Relaxed structures from a DFT study of S on Si's site at the antiphase boundary on (110) in SiC (F-43m)

They can include metastable forms and reference structures, such as a clean host or a free molecule. Learned potentials proposed many of the starting structures, and made any amorphous part.

A guest at one site (C176SSi175), relaxed in r2SCAN:
352
Lattice="6.1609 -8.7129 0 6.1609 8.7129 0 0 0 34.0665" pbc="T T T"
Si 4.62 -6.324 0.678
Si 7.687 -6.3 0.664
C 6.155 -5.232 0.685
Si 1.544 -1.971 0.675
Si 4.622 -1.976 0.666
Si 7.698 -1.974 0.672
Si 10.779 -1.971 0.677
C 3.087 -0.888 0.669
C 6.163 -0.885 0.673
C 9.241 -0.882 0.682
Si 4.628 2.381 0.669
Si 7.702 2.385 0.673
C 3.079 3.472 0.683
C 6.16 3.475 0.679
C 9.239 3.477 0.681
C 6.166 7.84 0.69
Si 6.127 -8.499 2.235
Si 3.079 -4.143 2.228
Si 9.218 -4.133 2.204
C 7.69 -3.061 2.206
C 4.612 -3.047 2.192
Si 3.124 0.179 2.225
Si 6.174 0.2 2.217
Si 9.24 0.214 2.227
C 1.569 1.261 2.186
C 4.639 1.288 2.194
C 7.703 1.296 2.206
C 10.775 1.307 2.213
Si 6.16 4.56 2.225
C 4.614 5.643 2.214
C 7.693 5.655 2.206
Si 6.144 -4.16 2.257
Si 4.63 -6.291 3.741
Si 1.539 -1.977 3.739
Si 4.62 -1.986 3.738
Si 7.697 -1.977 3.739
Si 10.77 -1.973 3.74
S 1.954 2.089 3.728
Si 4.657 2.348 3.738
Si 7.704 2.386 3.739
C 6.068 -5.173 3.78
C 3.082 -0.9 3.775
C 6.16 -0.888 3.775
C 9.237 -0.885 3.775
C 3.123 3.461 3.772
C 6.164 3.467 3.775
C 9.219 3.475 3.776
C 6.157 7.833 3.777
C 10.774 1.304 5.246
C 4.608 5.637 5.244
Si 6.13 -8.491 5.317
Si 3.074 -4.139 5.322
Si 6.137 -4.15 5.298
Si 9.212 -4.132 5.344
C 7.687 -3.063 5.254
C 4.604 -3.046 5.268
Si 3.123 0.18 5.328
Si 6.172 0.204 5.332
Si 9.239 0.216 5.323
C 1.572 1.271 5.267
C 4.638 1.285 5.263
C 7.701 1.293 5.253
Si 6.157 4.562 5.326
C 7.689 5.653 5.254
Si 4.615 -6.332 6.772
Si 7.68 -6.312 6.769
Si 1.54 -1.981 6.775
Si 4.622 -1.984 6.785
Si 7.696 -1.983 6.777
Si 10.779 -1.981 6.77
Si 4.622 2.371 6.78
Si 7.698 2.376 6.776
C 6.149 -5.232 6.903
C 3.084 -0.897 6.922
C 6.161 -0.888 6.913
C 9.239 -0.888 6.904
C 3.075 3.466 6.903
C 6.155 3.469 6.908
C 9.235 3.472 6.905
C 6.167 7.837 6.897
C 6.157 -4.555 8.395
C 3.075 -0.198 8.394
C 6.156 -0.198 8.396
C 9.237 -0.2 8.391
C 3.078 4.158 8.389
C 6.158 4.156 8.394
C 9.237 4.159 8.392
C 6.154 8.514 8.385
Si 4.619 -3.463 8.525
Si 7.696 -3.461 8.523
Si 1.535 0.886 8.509
Si 4.615 0.894 8.526
Si 7.696 0.895 8.523
Si 10.774 0.898 8.519
Si 4.621 5.251 8.521
Si 7.697 5.252 8.522
Si 6.155 -5.655 9.971
C 4.616 -2.38 10.049
C 7.697 -2.38 10.048
Si 3.076 -1.298 9.975
Si 6.157 -1.299 9.975
Si 9.237 -1.298 9.972
C 1.536 1.975 10.032
C 4.617 1.976 10.05
C 7.698 1.976 10.048
C 10.777 1.976 10.046
Si 3.078 3.056 9.97
Si 6.158 3.057 9.974
Si 9.237 3.059 9.972
C 4.616 6.332 10.045
C 7.697 6.333 10.047
Si 6.156 7.413 9.97
C 6.157 -4.56 11.524
C 3.076 -0.202 11.526
C 6.157 -0.202 11.527
C 9.238 -0.203 11.525
C 3.076 4.153 11.523
C 6.157 4.154 11.525
C 9.237 4.154 11.525
C 6.157 8.511 11.521
Si 4.616 -3.472 11.561
Si 7.697 -3.472 11.561
Si 1.536 0.884 11.554
Si 4.617 0.884 11.563
Si 7.698 0.885 11.561
Si 10.777 0.885 11.56
Si 4.617 5.24 11.559
Si 7.697 5.241 11.561
Si 6.157 -5.652 13.077
C 4.617 -2.383 13.095
C 7.697 -2.384 13.094
Si 3.077 -1.295 13.078
Si 6.157 -1.295 13.079
Si 9.237 -1.295 13.077
C 1.536 1.973 13.089
C 4.617 1.973 13.095
C 7.697 1.973 13.095
C 10.778 1.973 13.094
Si 3.077 3.061 13.076
Si 6.157 3.061 13.078
Si 9.238 3.061 13.078
C 4.617 6.33 13.093
C 7.697 6.33 13.094
Si 6.157 7.418 13.076
C 6.157 -4.561 14.621
Si 4.617 -3.471 14.629
Si 7.697 -3.471 14.629
C 3.077 -0.204 14.622
C 6.157 -0.204 14.623
C 9.238 -0.204 14.622
Si 1.537 0.885 14.626
Si 4.617 0.886 14.629
Si 7.698 0.885 14.629
Si 10.778 0.886 14.628
C 3.077 4.152 14.621
C 6.157 4.152 14.622
C 9.238 4.152 14.622
Si 4.617 5.242 14.628
Si 7.698 5.242 14.629
C 6.157 8.509 14.62
Si 6.157 -5.651 16.166
C 4.617 -2.383 16.167
C 7.698 -2.383 16.166
Si 3.077 -1.294 16.167
Si 6.157 -1.294 16.167
Si 9.238 -1.294 16.166
C 1.537 1.973 16.164
C 4.617 1.974 16.167
C 7.698 1.974 16.167
C 10.778 1.973 16.166
Si 3.077 3.062 16.166
Si 6.158 3.062 16.167
Si 9.238 3.062 16.166
C 4.617 6.33 16.166
C 7.698 6.33 16.166
Si 6.158 7.419 16.166
C 6.158 -4.561 17.71
Si 4.617 -3.471 17.704
Si 7.698 -3.471 17.704
C 3.077 -0.204 17.711
C 6.158 -0.204 17.711
C 9.238 -0.204 17.711
Si 1.537 0.886 17.703
Si 4.618 0.886 17.704
Si 7.698 0.886 17.704
Si 10.778 0.886 17.704
C 3.077 4.152 17.71
C 6.158 4.153 17.711
C 9.238 4.152 17.711
Si 4.617 5.242 17.704
Si 7.698 5.242 17.704
C 6.158 8.509 17.71
C 4.618 -2.383 19.239
C 7.698 -2.383 19.239
C 1.537 1.973 19.238
C 4.618 1.973 19.239
C 7.698 1.973 19.239
C 10.779 1.973 19.238
C 4.618 6.33 19.238
C 7.698 6.33 19.239
Si 6.158 -5.652 19.255
Si 3.077 -1.295 19.255
Si 6.158 -1.295 19.255
Si 9.238 -1.295 19.255
Si 3.077 3.061 19.255
Si 6.158 3.061 19.255
Si 9.238 3.061 19.255
Si 6.158 7.418 19.255
C 6.158 -4.559 20.808
Si 4.618 -3.472 20.772
Si 7.698 -3.472 20.772
C 3.078 -0.202 20.808
C 6.158 -0.202 20.808
C 9.239 -0.202 20.808
Si 1.537 0.885 20.772
Si 4.618 0.885 20.772
Si 7.698 0.885 20.772
Si 10.779 0.885 20.772
C 3.078 4.154 20.808
C 6.158 4.154 20.808
C 9.239 4.154 20.808
Si 4.618 5.241 20.772
Si 7.698 5.241 20.772
C 6.158 8.511 20.808
C 4.618 -2.38 22.286
C 7.699 -2.38 22.286
C 1.538 1.976 22.286
C 4.618 1.976 22.286
C 7.699 1.976 22.286
C 10.779 1.976 22.286
C 4.618 6.332 22.286
C 7.699 6.333 22.286
Si 6.158 -5.655 22.361
Si 3.078 -1.298 22.361
Si 6.158 -1.299 22.36
Si 9.239 -1.299 22.361
Si 3.078 3.058 22.361
Si 6.158 3.058 22.361
Si 9.239 3.058 22.361
Si 6.158 7.414 22.361
Si 4.618 -3.461 23.811
Si 7.699 -3.461 23.811
Si 1.538 0.895 23.812
Si 4.618 0.895 23.811
Si 7.699 0.895 23.811
Si 10.779 0.895 23.811
Si 4.618 5.252 23.811
Si 7.699 5.252 23.811
C 6.159 -4.555 23.941
C 3.078 -0.199 23.941
C 6.159 -0.199 23.941
C 9.239 -0.199 23.941
C 3.078 4.158 23.942
C 6.159 4.158 23.941
C 9.239 4.158 23.941
C 6.159 8.514 23.942
C 6.159 -5.243 25.428
C 3.078 -0.886 25.428
C 6.159 -0.886 25.428
C 9.239 -0.886 25.428
C 3.078 3.47 25.428
C 6.159 3.471 25.428
C 9.239 3.471 25.428
C 6.159 7.827 25.429
Si 4.618 -6.336 25.559
Si 7.699 -6.336 25.559
Si 1.538 -1.979 25.559
Si 4.619 -1.98 25.558
Si 7.699 -1.98 25.558
Si 10.78 -1.98 25.559
Si 4.619 2.377 25.558
Si 7.699 2.377 25.558
Si 6.159 -8.499 27.01
Si 3.078 -4.143 27.009
Si 6.159 -4.143 27.009
Si 9.239 -4.142 27.009
Si 3.079 0.214 27.009
Si 6.159 0.214 27.008
Si 9.239 0.214 27.009
Si 6.159 4.571 27.009
C 4.619 -3.061 27.083
C 7.699 -3.061 27.083
C 1.538 1.296 27.085
C 4.619 1.296 27.083
C 7.699 1.296 27.083
C 10.78 1.296 27.084
C 4.619 5.652 27.084
C 7.699 5.653 27.084
Si 4.619 -6.326 28.598
Si 7.699 -6.325 28.6
C 6.159 -5.239 28.562
Si 1.539 -1.969 28.598
Si 4.619 -1.97 28.596
Si 7.699 -1.97 28.597
Si 10.78 -1.969 28.598
C 3.079 -0.882 28.561
C 6.159 -0.883 28.56
C 9.24 -0.882 28.562
Si 4.619 2.387 28.597
Si 7.7 2.387 28.597
C 3.079 3.474 28.562
C 6.159 3.474 28.561
C 9.24 3.474 28.561
C 6.159 7.831 28.563
Si 6.159 -8.502 30.117
Si 3.079 -4.146 30.114
Si 6.159 -4.147 30.115
Si 9.24 -4.146 30.115
C 4.619 -3.058 30.129
C 7.7 -3.059 30.13
Si 3.08 0.21 30.114
Si 6.16 0.21 30.113
Si 9.24 0.21 30.115
C 1.539 1.298 30.136
C 4.62 1.298 30.129
C 7.7 1.298 30.13
C 10.78 1.299 30.131
Si 6.16 4.567 30.114
C 4.62 5.655 30.132
C 7.7 5.656 30.131
Si 4.619 -6.327 31.666
Si 7.7 -6.325 31.669
C 6.16 -5.238 31.66
Si 1.54 -1.969 31.666
Si 4.619 -1.971 31.663
Si 7.7 -1.97 31.665
Si 10.78 -1.969 31.666
C 3.079 -0.879 31.657
C 6.16 -0.881 31.656
C 9.24 -0.881 31.659
Si 4.62 2.386 31.664
Si 7.7 2.386 31.665
C 3.08 3.476 31.66
C 6.16 3.476 31.658
C 9.24 3.476 31.658
C 6.16 7.834 31.663
Si 6.157 -8.5 33.207
Si 3.08 -4.147 33.203
Si 6.158 -4.146 33.205
Si 9.24 -4.144 33.2
C 4.621 -3.061 33.196
C 7.701 -3.06 33.201
Si 3.082 0.208 33.203
Si 6.161 0.208 33.201
Si 9.24 0.209 33.204
C 1.54 1.297 33.217
C 4.62 1.298 33.199
C 7.7 1.298 33.202
C 10.779 1.299 33.205
Si 6.162 4.566 33.203
C 4.622 5.656 33.206
C 7.7 5.656 33.203

A guest at one site (C176SSi175), relaxed in r2SCAN:
352
Lattice="6.1609 -8.7129 0 6.1609 8.7129 0 0 0 34.0665" pbc="T T T"
Si 7.701 -6.288 0.64
Si 4.618 -6.32 0.665
C 6.15 -5.227 0.659
Si 1.54 -1.964 0.677
Si 4.616 -1.956 0.667
Si 7.701 -1.953 0.664
Si 10.787 -1.956 0.667
C 3.071 -0.861 0.682
C 6.158 -0.87 0.674
C 9.245 -0.87 0.674
Si 4.623 2.393 0.665
Si 7.701 2.39 0.671
C 3.091 3.486 0.659
C 6.161 3.479 0.678
C 9.241 3.479 0.678
C 6.171 7.852 0.682
Si 6.145 -8.518 2.249
Si 3.083 -4.143 2.22
Si 6.17 -4.122 2.183
Si 9.233 -4.122 2.183
C 4.618 -3.048 2.196
C 7.701 -3.035 2.198
Si 3.097 0.195 2.249
Si 6.164 0.209 2.225
Si 9.239 0.209 2.225
C 1.54 1.304 2.173
C 4.616 1.301 2.208
C 7.701 1.3 2.205
C 10.786 1.301 2.208
Si 6.158 4.57 2.22
C 4.623 5.665 2.196
C 7.701 5.654 2.208
S 7.701 -6.048 3.359
Si 1.54 -1.972 3.745
Si 4.624 -1.972 3.741
Si 7.701 -1.966 3.74
Si 10.779 -1.972 3.741
Si 7.701 2.383 3.741
Si 4.612 -6.356 3.755
C 6.148 -5.213 3.757
C 3.082 -0.89 3.785
C 6.161 -0.884 3.777
C 9.241 -0.884 3.777
Si 4.629 2.357 3.755
C 3.094 3.5 3.757
C 6.149 3.473 3.774
C 9.253 3.473 3.774
C 6.159 7.823 3.785
C 4.63 -3.077 5.246
C 4.611 5.636 5.246
Si 6.183 -8.507 5.348
Si 3.083 -4.15 5.333
C 7.701 -3.071 5.254
Si 3.058 0.206 5.348
Si 6.159 0.206 5.334
Si 9.244 0.206 5.334
C 1.54 1.229 5.342
C 4.615 1.281 5.262
C 7.701 1.291 5.253
C 10.787 1.281 5.262
Si 6.158 4.562 5.333
C 7.701 5.642 5.254
Si 6.169 -4.15 5.365
Si 9.234 -4.15 5.365
Si 7.701 -6.362 6.776
Si 4.624 -6.346 6.782
Si 1.54 -1.994 6.786
Si 4.632 -2 6.785
Si 7.701 -1.99 6.788
Si 10.771 -2.001 6.785
Si 4.617 2.367 6.782
Si 7.701 2.369 6.782
C 6.165 -5.257 6.92
C 3.095 -0.921 6.921
C 6.164 -0.897 6.911
C 9.238 -0.897 6.911
C 3.077 3.456 6.92
C 6.159 3.461 6.911
C 9.243 3.461 6.911
C 6.147 7.791 6.921
C 6.165 -4.574 8.408
C 3.081 -0.214 8.396
C 6.162 -0.21 8.397
C 9.241 -0.21 8.397
C 3.076 4.139 8.408
C 6.159 4.147 8.398
C 9.244 4.147 8.398
C 6.161 8.499 8.396
Si 4.629 -3.479 8.531
Si 7.701 -3.479 8.534
Si 1.54 0.889 8.53
Si 4.619 0.882 8.527
Si 7.701 0.885 8.528
Si 10.784 0.882 8.527
Si 4.612 5.234 8.531
Si 7.701 5.239 8.529
Si 6.165 -5.672 9.983
Si 3.079 -1.308 9.979
Si 6.161 -1.309 9.978
Si 9.242 -1.309 9.978
Si 3.076 3.04 9.983
Si 6.159 3.047 9.978
Si 9.243 3.047 9.978
Si 6.162 7.405 9.979
C 4.621 -2.39 10.051
C 7.701 -2.391 10.053
C 1.54 1.957 10.065
C 4.62 1.963 10.053
C 7.701 1.966 10.051
C 10.782 1.963 10.053
C 4.621 6.323 10.051
C 7.701 6.322 10.052
C 6.161 -4.569 11.532
C 3.081 -0.214 11.533
C 6.161 -0.212 11.53
C 9.241 -0.212 11.53
C 3.08 4.143 11.532
C 6.161 4.144 11.529
C 9.242 4.144 11.529
C 6.16 8.499 11.533
Si 4.621 -3.482 11.566
Si 7.701 -3.483 11.567
Si 1.54 0.871 11.573
Si 4.62 0.874 11.567
Si 7.701 0.875 11.565
Si 10.782 0.874 11.567
Si 4.62 5.231 11.566
Si 7.701 5.231 11.565
Si 6.161 -5.661 13.084
C 4.621 -2.392 13.099
C 7.701 -2.392 13.099
Si 3.081 -1.305 13.083
Si 6.161 -1.304 13.082
Si 9.241 -1.304 13.082
C 1.54 1.964 13.104
C 4.621 1.965 13.099
C 7.701 1.965 13.098
C 10.782 1.965 13.099
Si 3.08 3.052 13.084
Si 6.161 3.053 13.082
Si 9.242 3.053 13.082
C 4.62 6.321 13.099
C 7.701 6.32 13.099
Si 6.161 7.408 13.083
C 6.161 -4.568 14.627
Si 4.621 -3.479 14.633
Si 7.701 -3.478 14.633
C 3.081 -0.212 14.627
C 6.161 -0.211 14.626
C 9.241 -0.211 14.626
Si 1.54 0.878 14.635
Si 4.621 0.878 14.633
Si 7.701 0.878 14.632
Si 10.782 0.878 14.633
C 3.08 4.145 14.627
C 6.161 4.145 14.626
C 9.242 4.145 14.626
Si 4.62 5.234 14.633
Si 7.701 5.234 14.633
C 6.161 8.501 14.627
Si 6.161 -5.657 16.17
C 4.621 -2.389 16.17
C 7.701 -2.389 16.17
Si 3.081 -1.3 16.17
Si 6.161 -1.3 16.169
Si 9.241 -1.3 16.169
C 1.54 1.967 16.172
C 4.621 1.968 16.17
C 7.701 1.968 16.169
C 10.782 1.968 16.17
Si 3.08 3.056 16.17
Si 6.161 3.056 16.169
Si 9.242 3.056 16.169
C 4.621 6.324 16.17
C 7.701 6.324 16.17
Si 6.161 7.413 16.17
C 6.161 -4.565 17.714
Si 4.621 -3.475 17.706
Si 7.701 -3.475 17.706
C 3.081 -0.209 17.714
C 6.161 -0.208 17.713
C 9.241 -0.208 17.713
Si 1.54 0.881 17.707
Si 4.621 0.881 17.706
Si 7.701 0.881 17.706
Si 10.782 0.881 17.706
C 3.081 4.148 17.714
C 6.161 4.148 17.713
C 9.242 4.148 17.713
Si 4.621 5.237 17.706
Si 7.701 5.237 17.706
C 6.161 8.504 17.714
C 4.621 -2.386 19.24
C 7.701 -2.386 19.24
C 1.54 1.97 19.241
C 4.621 1.97 19.24
C 7.701 1.971 19.24
C 10.782 1.97 19.24
C 4.621 6.327 19.24
C 7.701 6.327 19.24
Si 6.161 -5.655 19.257
Si 3.081 -1.298 19.257
Si 6.161 -1.298 19.256
Si 9.241 -1.298 19.256
Si 3.08 3.058 19.257
Si 6.161 3.058 19.256
Si 9.242 3.058 19.256
Si 6.161 7.415 19.257
C 6.161 -4.56 20.809
Si 4.621 -3.473 20.773
Si 7.701 -3.473 20.773
C 3.081 -0.204 20.809
C 6.161 -0.204 20.809
C 9.241 -0.204 20.809
Si 1.54 0.883 20.773
Si 4.621 0.883 20.773
Si 7.701 0.883 20.773
Si 10.782 0.883 20.773
C 3.081 4.153 20.809
C 6.161 4.153 20.809
C 9.242 4.153 20.809
Si 4.621 5.24 20.773
Si 7.701 5.239 20.773
C 6.161 8.509 20.809
C 4.621 -2.38 22.286
C 7.701 -2.38 22.285
C 1.54 1.976 22.286
C 4.621 1.976 22.286
C 7.701 1.976 22.286
C 10.782 1.976 22.286
C 4.621 6.333 22.286
C 7.701 6.332 22.286
Si 6.161 -5.655 22.36
Si 3.081 -1.299 22.36
Si 6.161 -1.299 22.36
Si 9.241 -1.299 22.36
Si 3.081 3.058 22.36
Si 6.161 3.058 22.36
Si 9.242 3.058 22.36
Si 6.161 7.414 22.36
Si 4.621 -3.46 23.81
Si 7.701 -3.46 23.809
Si 1.54 0.896 23.81
Si 4.621 0.896 23.81
Si 7.701 0.896 23.81
Si 10.782 0.896 23.81
Si 4.621 5.253 23.81
Si 7.701 5.252 23.81
C 6.161 -4.554 23.94
C 3.08 -0.197 23.94
C 6.161 -0.197 23.94
C 9.241 -0.197 23.94
C 3.081 4.159 23.94
C 6.161 4.159 23.94
C 9.241 4.159 23.94
C 6.161 8.516 23.94
C 6.161 -5.239 25.426
C 3.08 -0.883 25.427
C 6.161 -0.883 25.427
C 9.241 -0.883 25.426
C 3.081 3.474 25.426
C 6.161 3.473 25.427
C 9.241 3.473 25.427
C 6.161 7.83 25.427
Si 4.621 -6.333 25.556
Si 7.701 -6.333 25.555
Si 1.54 -1.977 25.556
Si 4.621 -1.977 25.556
Si 7.701 -1.976 25.555
Si 10.782 -1.977 25.556
Si 4.621 2.38 25.556
Si 7.701 2.38 25.556
Si 6.161 -8.495 27.006
Si 3.081 -4.138 27.006
Si 6.161 -4.138 27.004
Si 9.242 -4.138 27.004
Si 3.08 0.218 27.006
Si 6.161 0.218 27.006
Si 9.242 0.218 27.006
Si 6.161 4.575 27.006
C 4.621 -3.056 27.081
C 7.701 -3.056 27.08
C 1.54 1.3 27.079
C 4.621 1.3 27.081
C 7.701 1.3 27.081
C 10.782 1.3 27.081
C 4.621 5.657 27.081
C 7.701 5.656 27.082
Si 4.621 -6.32 28.593
Si 7.701 -6.319 28.59
C 6.161 -5.233 28.556
Si 1.54 -1.964 28.595
Si 4.62 -1.963 28.593
Si 7.701 -1.963 28.592
Si 10.782 -1.963 28.593
C 3.08 -0.877 28.559
C 6.161 -0.877 28.558
C 9.242 -0.877 28.558
Si 4.621 2.393 28.593
Si 7.701 2.393 28.594
C 3.081 3.48 28.556
C 6.161 3.479 28.559
C 9.241 3.479 28.559
C 6.161 7.836 28.559
Si 6.162 -8.495 30.11
Si 3.08 -4.139 30.111
Si 6.161 -4.138 30.106
Si 9.242 -4.138 30.106
C 4.62 -3.051 30.127
C 7.701 -3.051 30.125
Si 3.08 0.218 30.11
Si 6.161 0.217 30.109
Si 9.242 0.217 30.109
C 1.54 1.306 30.122
C 4.62 1.305 30.127
C 7.701 1.305 30.128
C 10.782 1.305 30.127
Si 6.161 4.574 30.111
C 4.622 5.662 30.127
C 7.701 5.661 30.129
C 6.16 -5.227 31.648
C 3.081 3.486 31.648
Si 4.621 -6.318 31.66
Si 7.701 -6.315 31.651
Si 1.54 -1.963 31.663
Si 4.619 -1.96 31.659
Si 7.701 -1.962 31.657
Si 10.784 -1.96 31.659
C 3.079 -0.872 31.656
C 6.161 -0.873 31.653
C 9.242 -0.873 31.653
Si 4.621 2.395 31.66
Si 7.701 2.393 31.661
C 6.161 3.483 31.656
C 9.241 3.483 31.656
C 6.163 7.841 31.656
Si 6.164 -8.49 33.197
Si 3.08 -4.14 33.2
Si 6.155 -4.134 33.187
Si 9.248 -4.134 33.187
C 4.616 -3.045 33.198
C 7.701 -3.049 33.196
Si 3.078 0.223 33.197
Si 6.16 0.217 33.196
Si 9.243 0.217 33.196
C 1.54 1.313 33.188
C 4.62 1.305 33.198
C 7.701 1.305 33.199
C 10.782 1.305 33.198
Si 6.162 4.572 33.2
C 4.626 5.668 33.198
C 7.701 5.663 33.203
